Relaxed crystal structures

Ba4Zr3TiO12 (I4mm), relaxed in r2SCAN:
{"group": "I4mm", "cell": {"a": 8.302, "c": 8.323}, "sites": [["Ba", "8c", 0.2495, 0.2495, 0], ["Zr", "2a", 0, 0, 0.2465], ["Zr", "4b", 0, 0.5, 0.2521], ["Ti", "2a", 0, 0, 0.7446], ["O", "2a", 0, 0, -0.0012], ["O", "2a", 0, 0, 0.5141], ["O", "4b", 0, 0.5, 0.0032], ["O", "8d", 0.2421, 0, 0.7533], ["O", "8d", 0.25, 0, 0.2558]]}

Yb4Zr3TiO12 (P-1), relaxed in r2SCAN:
{"group": "P-1", "cell": {"a": 5.489, "b": 5.741, "c": 7.93, "alpha": 89.19, "beta": 89.64, "gamma": 89.98}, "sites": [["Yb", "2i", 0.9821, 0.0682, 0.2352], ["Yb", "2i", 0.4799, 0.4423, 0.7632], ["Ti", "1c", 0, 0.5, 0], ["Zr", "1d", 0.5, 0, 0], ["Zr", "1g", 0, 0.5, 0.5], ["Zr", "1f", 0.5, 0, 0.5], ["O", "2i", 0.1136, 0.4597, 0.2463], ["O", "2i", 0.6179, 0.0442, 0.7485], ["O", "2i", 0.7005, 0.3024, 0.054], ["O", "2i", 0.3057, 0.6981, 0.5682], ["O", "2i", 0.1911, 0.2038, 0.9463], ["O", "2i", 0.8066, 0.803, 0.4329]]}

Zr3TiSn4O12 (R-3), relaxed in r2SCAN:
{"group": "R-3", "cell": {"a": 10.693, "c": 21.402}, "sites": [["Sn", "6c", 0, 0, 0.1023], ["Sn", "18f", 0.4997, 0.0003, 0.1024], ["Zr", "18f", 0.3395, 0.17, -0.001], ["Ti", "6c", 0, 0, 0.3326], ["O", "18f", 0.1757, 0.0008, 0.052], ["O", "18f", 0.6702, 0.0006, 0.0525], ["O", "18f", 0.1781, 0.5109, 0.0502], ["O", "18f", 0.668, 0.4895, 0.0498]]}

Sc3Ga4TiO12 (P-1), relaxed in r2SCAN:
{"group": "P-1", "cell": {"a": 6.537, "b": 12.582, "c": 5.975, "alpha": 90.02, "beta": 102.46, "gamma": 76.11}, "sites": [["Ti", "2i", 0.1902, 0.9139, 0.1856], ["Sc", "2i", 0.1867, 0.1612, 0.1882], ["Sc", "2i", 0.1896, 0.4134, 0.1904], ["Sc", "2i", 0.1889, 0.6665, 0.191], ["Ga", "2i", 0.6845, 0.978, 0.2922], ["Ga", "2i", 0.6815, 0.2253, 0.2904], ["Ga", "2i", 0.6833, 0.4768, 0.2906], ["Ga", "2i", 0.6792, 0.7286, 0.2897], ["O", "2i", 0.8153, 0.9632, 0.5963], ["O", "2i", 0.8146, 0.2062, 0.5953], ["O", "2i", 0.8181, 0.4598, 0.5954], ["O", "2i", 0.8155, 0.7129, 0.5939], ["O", "2i", 0.8557, 0.956, 0.0755], ["O", "2i", 0.8412, 0.2061, 0.065], ["O", "2i", 0.8439, 0.4566, 0.0661], ["O", "2i", 0.8424, 0.7089, 0.0679], ["O", "2i", 0.4853, 0.125, 0.7579], ["O", "2i", 0.4758, 0.378, 0.7538], ["O", "2i", 0.4748, 0.6291, 0.7524], ["O", "2i", 0.4791, 0.8791, 0.7599]]}

Mg4TiMo3O12 (Cm), relaxed in r2SCAN:
{"group": "Cm", "cell": {"a": 10.085, "b": 5.831, "c": 15.209, "beta": 102.69}, "sites": [["Mo", "2a", 0.171, 0, 0.0779], ["Mo", "4b", 0.9539, 0.2172, 0.0779], ["Mo", "2a", 0.9902, 0, 0.4091], ["Mo", "4b", 0.2089, 0.2188, 0.4094], ["Ti", "4b", 0.5001, 0.2539, 0.7529], ["Mg", "2a", 0.735, 0, 0.2049], ["Mg", "2a", 0.4165, 0, 0.2498], ["Mg", "2a", 0.5129, 0, 0.5445], ["Mg", "2a", 0.8614, 0, 0.5834], ["Mg", "2a", 0.2188, 0, 0.641], ["Mg", "2a", 0.7491, 0, 0.7485], ["Mg", "2a", 0.2859, 0, 0.8752], ["Mg", "2a", 0.6418, 0, 0.9187], ["O", "2a", 0.3368, 0, 0.009], ["O", "2a", 0.8344, 0, 0.0007], ["O", "4b", 0.084, 0.2504, 0.001], ["O", "2a", 0.0575, 0, 0.1729], ["O", "2a", 0.5387, 0, 0.1556], ["O", "4b", 0.8085, 0.2699, 0.1556], ["O", "2a", 0.7793, 0, 0.339], ["O", "2a", 0.2763, 0, 0.332], ["O", "4b", 0.0277, 0.2485, 0.3317], ["O", "2a", 0.1677, 0, 0.5059], ["O", "2a", 0.673, 0, 0.4854], ["O", "4b", 0.4055, 0.2686, 0.485], ["O", "2a", 0.5537, 0, 0.6751], ["O", "2a", 0.0467, 0, 0.6723], ["O", "4b", 0.3218, 0.2678, 0.6697], ["O", "2a", 0.9463, 0, 0.8163], ["O", "2a", 0.4496, 0, 0.8242], ["O", "4b", 0.1791, 0.2646, 0.8262]]}

Zn4TiMo3O12 (Cm), relaxed in r2SCAN:
{"group": "Cm", "cell": {"a": 10.11, "b": 5.832, "c": 15.219, "beta": 102.24}, "sites": [["Mo", "2a", 0.171, 0, 0.0779], ["Mo", "4b", 0.9544, 0.217, 0.078], ["Mo", "2a", 0.9863, 0, 0.408], ["Mo", "4b", 0.2044, 0.2186, 0.4083], ["Ti", "4b", 0.4968, 0.2539, 0.7545], ["Zn", "2a", 0.7338, 0, 0.2059], ["Zn", "2a", 0.4152, 0, 0.2528], ["Zn", "2a", 0.5081, 0, 0.5454], ["Zn", "2a", 0.8567, 0, 0.5826], ["Zn", "2a", 0.2159, 0, 0.6411], ["Zn", "2a", 0.7446, 0, 0.7487], ["Zn", "2a", 0.2822, 0, 0.8763], ["Zn", "2a", 0.6465, 0, 0.9232], ["O", "2a", 0.3375, 0, 0.0089], ["O", "2a", 0.837, 0, 0.0009], ["O", "4b", 0.0845, 0.2498, 0.0011], ["O", "2a", 0.0567, 0, 0.1724], ["O", "2a", 0.5384, 0, 0.1548], ["O", "4b", 0.8069, 0.2685, 0.1545], ["O", "2a", 0.7761, 0, 0.3384], ["O", "2a", 0.272, 0, 0.331], ["O", "4b", 0.0247, 0.2471, 0.3306], ["O", "2a", 0.1618, 0, 0.5042], ["O", "2a", 0.6652, 0, 0.4827], ["O", "4b", 0.4006, 0.2664, 0.4831], ["O", "2a", 0.5462, 0, 0.6737], ["O", "2a", 0.0463, 0, 0.6756], ["O", "4b", 0.3189, 0.2673, 0.6695], ["O", "2a", 0.9454, 0, 0.8182], ["O", "2a", 0.4415, 0, 0.8213], ["O", "4b", 0.1752, 0.2647, 0.8284]]}

Zn4TiW3O12 (Cm), relaxed in r2SCAN:
{"group": "Cm", "cell": {"a": 10.125, "b": 5.839, "c": 15.268, "beta": 102.2}, "sites": [["W", "2a", 0.171, 0, 0.0779], ["W", "4b", 0.9539, 0.2175, 0.078], ["W", "2a", 0.9858, 0, 0.4086], ["W", "4b", 0.2043, 0.2189, 0.4089], ["Ti", "4b", 0.4964, 0.2538, 0.755], ["Zn", "2a", 0.7334, 0, 0.2056], ["Zn", "2a", 0.4152, 0, 0.254], ["Zn", "2a", 0.508, 0, 0.5465], ["Zn", "2a", 0.8569, 0, 0.5841], ["Zn", "2a", 0.2157, 0, 0.6424], ["Zn", "2a", 0.7442, 0, 0.749], ["Zn", "2a", 0.2813, 0, 0.8757], ["Zn", "2a", 0.6465, 0, 0.9234], ["O", "2a", 0.3372, 0, 0.0089], ["O", "2a", 0.8362, 0, 0.0001], ["O", "4b", 0.0842, 0.2503, 0.0003], ["O", "2a", 0.0567, 0, 0.1736], ["O", "2a", 0.5379, 0, 0.1545], ["O", "4b", 0.8066, 0.2686, 0.1543], ["O", "2a", 0.7758, 0, 0.3388], ["O", "2a", 0.2721, 0, 0.3309], ["O", "4b", 0.024, 0.2479, 0.3305], ["O", "2a", 0.1618, 0, 0.5059], ["O", "2a", 0.665, 0, 0.4832], ["O", "4b", 0.4002, 0.2666, 0.4834], ["O", "2a", 0.5459, 0, 0.6742], ["O", "2a", 0.0456, 0, 0.6759], ["O", "4b", 0.3186, 0.2673, 0.6701], ["O", "2a", 0.9449, 0, 0.8181], ["O", "2a", 0.4406, 0, 0.8211], ["O", "4b", 0.1745, 0.2645, 0.8282]]}

TiSn4Ge3O12 (R-3), relaxed in r2SCAN:
{"group": "R-3", "cell": {"a": 9.95, "c": 21.874}, "sites": [["Sn", "6c", 0, 0, 0.1005], ["Sn", "18f", 0.498, -0.0006, 0.1004], ["Ge", "18f", 0.3306, 0.1653, -0.0001], ["Ti", "6c", 0, 0, 0.3328], ["O", "18f", 0.179, 0.0001, 0.0473], ["O", "18f", 0.6809, 0.0001, 0.0466], ["O", "18f", 0.1796, 0.4943, 0.0487], ["O", "18f", 0.6852, 0.5062, 0.049]]}

TiSn3Ge4O12 (P-1), relaxed in r2SCAN:
{"group": "P-1", "cell": {"a": 9.891, "b": 9.904, "c": 9.171, "alpha": 89.86, "beta": 57.42, "gamma": 119.97}, "sites": [["Sn", "2i", 0.7964, 0.8983, 0.3084], ["Sn", "2i", 0.7956, 0.3948, 0.3086], ["Sn", "2i", 0.2931, 0.3979, 0.3086], ["Ge", "2i", 0.3088, 0.9053, 0.2798], ["Ge", "2i", 0.3329, 0.165, -0.0023], ["Ge", "2i", 0.8324, 0.1644, 0.0007], ["Ge", "2i", 0.8342, 0.6696, 0.0011], ["Ti", "2i", 0.3356, 0.6675, -0.003], ["O", "2i", 0.0853, 0.9532, 0.1404], ["O", "2i", 0.9025, 0.1305, 0.145], ["O", "2i", 0.7232, 0.7726, 0.1465], ["O", "2i", 0.5779, 0.9518, 0.1447], ["O", "2i", 0.3947, 0.1208, 0.1488], ["O", "2i", 0.2247, 0.7789, 0.1478], ["O", "2i", 0.0816, 0.4453, 0.1487], ["O", "2i", 0.9059, 0.6336, 0.1434], ["O", "2i", 0.7245, 0.2673, 0.1468], ["O", "2i", 0.5836, 0.4546, 0.1512], ["O", "2i", 0.408, 0.635, 0.1459], ["O", "2i", 0.2246, 0.2701, 0.1419]]}

TiSn4Ge3O12 (R-3), relaxed in r2SCAN:
{"group": "R-3", "cell": {"a": 4.97, "c": 87.539}, "sites": [["Sn", "6c", 0, 0, 0.0257], ["Sn", "6c", 0, 0, 0.2248], ["Sn", "6c", 0, 0, 0.2747], ["Sn", "6c", 0, 0, 0.4751], ["Ti", "6c", 0, 0, 0.3325], ["Ge", "6c", 0, 0, 0.0836], ["Ge", "6c", 0, 0, 0.1667], ["Ge", "6c", 0, 0, 0.4169], ["O", "18f", 0.3527, -0.0016, 0.0124], ["O", "18f", 0.3642, -0.0003, 0.2616], ["O", "18f", 0.6359, 0.0003, 0.2379], ["O", "18f", 0.3641, -0.0003, 0.5118]]}

TiSn3Ge4O12 (R-3), relaxed in r2SCAN:
{"group": "R-3", "cell": {"a": 4.946, "c": 86.122}, "sites": [["Ge", "6c", 0, 0, 0.0239], ["Sn", "6c", 0, 0, 0.226], ["Sn", "6c", 0, 0, 0.2769], ["Sn", "6c", 0, 0, 0.4745], ["Ti", "6c", 0, 0, 0.3318], ["Ge", "6c", 0, 0, 0.0819], ["Ge", "6c", 0, 0, 0.1667], ["Ge", "6c", 0, 0, 0.4152], ["O", "18f", 0.3375, -0.0023, 0.0124], ["O", "18f", 0.3638, -0.0002, 0.2635], ["O", "18f", 0.6362, 0.0003, 0.2394], ["O", "18f", 0.3638, -0.0003, 0.5121]]}

TiSn4Ge3O12 (P-1), relaxed in r2SCAN:
{"group": "P-1", "cell": {"a": 4.968, "b": 17.241, "c": 7.835, "alpha": 111.45, "beta": 90.01, "gamma": 90.01}, "sites": [["Ti", "2i", 0.7499, 0.0413, -0.0019], ["Ge", "2i", 0.2498, 0.2934, -0.0006], ["Ge", "2i", 0.75, 0.5412, -0.0002], ["Ge", "2i", 0.2503, 0.7891, 0.0001], ["Sn", "2i", 0.2516, 0.1794, 0.3019], ["Sn", "2i", 0.7509, 0.426, 0.3004], ["Sn", "2i", 0.2511, 0.6736, 0.3005], ["Sn", "2i", 0.7508, 0.9214, 0.3027], ["O", "2i", 0.6073, 0.1534, 0.1426], ["O", "2i", 0.0676, 0.2421, 0.1425], ["O", "2i", 0.0747, 0.0606, 0.1485], ["O", "2i", 0.1147, 0.3998, 0.1427], ["O", "2i", 0.5682, 0.4899, 0.1423], ["O", "2i", 0.5677, 0.3101, 0.141], ["O", "2i", 0.615, 0.6475, 0.1433], ["O", "2i", 0.0685, 0.737, 0.1419], ["O", "2i", 0.0678, 0.5574, 0.1425], ["O", "2i", 0.1075, 0.8941, 0.1439], ["O", "2i", 0.5752, 0.9892, 0.1489], ["O", "2i", 0.5673, 0.8055, 0.1436]]}

TiSn4Ge3O12 (I-42d), relaxed in r2SCAN:
{"group": "I-42d", "cell": {"a": 10.901, "c": 10.969}, "sites": [["Ge", "4a", 0, 0, 0], ["Ge", "8d", 0.634, 0.25, 0.125], ["Ti", "4b", 0, 0, 0.5], ["Sn", "16e", 0.0927, 0.7846, 0.278], ["O", "16e", 0.0598, 0.8777, 0.0888], ["O", "16e", 0.2771, 0.7444, 0.2552], ["O", "16e", 0.127, 0.0304, 0.3969]]}
